Relaxed point defects in Al2SrPt3 (P6/mmm)

Each is one defect in a periodic cell, named by the atoms that it adds and removes. Nearby atoms may have rearranged, and its site needn't be the most stable one. Unless it was free, the lattice is the bulk crystal's, which may come from another functional.

One Pt vacancy (Al18Pt26Sr9), relaxed in r2SCAN:
53
Lattice="-8.5351 -4.9278 0 8.5351 -4.9278 0 0 0 11.7072" pbc="T T T"
Al 2.845 -8.188 0.047
Al 2.845 -1.667 0.047
Pt -1.423 -7.392 1.951
Pt 1.448 -7.354 1.951
Pt 4.242 -7.354 1.951
Pt -0.09 -4.928 1.951
Pt 5.78 -4.928 1.951
Pt -1.423 -2.464 1.951
Pt 1.448 -2.501 1.951
Pt 4.242 -2.501 1.951
Al -2.838 -8.205 3.914
Al 2.845 -8.188 3.855
Al -0.007 -6.578 3.914
Sr -2.84 -4.928 3.931
Sr 2.845 -4.928 3.915
Sr 8.53 -4.928 3.931
Al -0.007 -3.278 3.914
Al -2.838 -1.65 3.914
Al 2.845 -1.667 3.855
Pt -5.69 -4.928 5.715
Pt -1.423 -7.392 5.873
Pt 1.428 -7.396 5.862
Pt 0.005 -4.928 5.854
Pt 5.685 -4.928 5.854
Pt -4.274 -2.468 5.862
Pt -1.423 -2.464 5.873
Pt 1.428 -2.46 5.862
Pt 4.262 -2.46 5.862
Al 0.025 -6.574 7.805
Al 5.665 -6.574 7.805
Al -5.69 -6.475 7.805
Sr -2.819 -4.928 7.805
Sr 2.845 -4.928 7.805
Sr 8.509 -4.928 7.805
Al -5.69 -3.381 7.805
Al 0.025 -3.282 7.805
Al 5.665 -3.282 7.805
Pt -1.423 -7.392 9.737
Pt 1.428 -7.396 9.748
Pt -4.274 -2.468 9.748
Pt -1.423 -2.464 9.737
Pt 1.428 -2.46 9.748
Pt 4.262 -2.46 9.748
Pt 0.005 -4.928 9.756
Pt 5.685 -4.928 9.756
Pt -5.69 -4.928 9.895
Al -2.838 -8.205 11.695
Al -0.007 -6.578 11.695
Sr -2.84 -4.928 11.678
Sr 2.845 -4.928 11.694
Sr 8.53 -4.928 11.678
Al -0.007 -3.278 11.695
Al -2.838 -1.65 11.695
